Trigonal Ca2SbBr from first principles

This crystal was derived from Sr2SbBr (R-3m; itself a constructed crystal) by replacing Sr by Ca.

Method
r2SCAN: meta-GGA DFT (VASP), gave the structure
HSE06: hybrid DFT (VASP), at the r2SCAN geometry
PBEsol: plane-wave DFT (VASP), relaxed for itself
PET-OMAD-S: machine-learned potential, relaxed for itself

Computing times, on virtual CPUs of a shared Intel Xeon server
Method | k-points | One run
r2SCAN (VASP) | 7×7×7 | 2.6 min on 1 CPU
PBEsol (VASP) | 7×7×7 | 60 s on 1 CPU
mBEEF (VASP) | 7×7×7 | 3 min on 1 CPU
PBE0 (VASP) | 4×4×4 | 5.3 min on 2 CPUs
HSE06 (VASP) | 4×4×4 | 5.4 min on 2 CPUs
PET-OMAD-S | n/a | under 1 s on 1 CPU
One run is the wall time to compute the 4-atom cell from scratch, at fixed geometry with those k-points, plus any analysis of its bands, orbitals and charges, which differs between methods.

Spin-orbit coupling is left out of the properties listed below, though the crystal holds Sb. The formation energy's elemental references include the Br2 molecule.

Structure
{"space_group": "R-3m (No. 166, hexagonal axes)", "abc_angstrom": [4.568, 4.568, 21.36], "angles": [90, 90, 120], "sites": [["Br", "3b", 0, 0, 0.5], ["Ca", "6c", 0, 0, 0.2593], ["Sb", "3a", 0, 0, 0]]}

Ca has 3 Br at 3.30 and 3 Sb at 3.07 Å.

Stability
At 0 K, r2SCAN finds no imaginary vibration at the zone centre.

Properties
Band gap (eV): r2SCAN gives 1.41, HSE06 gives 1.54, PBEsol gives 0.90
Formation energy (eV/atom): r2SCAN gives −1.647, PBEsol gives −1.438, PET-OMAD-S gives −1.445
Volume per atom (Å³): r2SCAN gives 32.16, PBEsol gives 30.78, PET-OMAD-S gives 30.58
Bulk modulus (GPa): PBEsol gives 28, PET-OMAD-S gives 27
Harmonic-mean hole mass (m_e): r2SCAN gives 0.52, PBEsol gives 0.43
Shear modulus (GPa): PBEsol gives 15, PET-OMAD-S gives 17

In r2SCAN the gap is direct; the valence edge is mainly Sb p and Ca d. PBE0 typically makes a semiconductor's gap 0.5 eV too wide. The hybrid PBE0 in the program VASP disagrees on the band gap, giving 2.17 eV.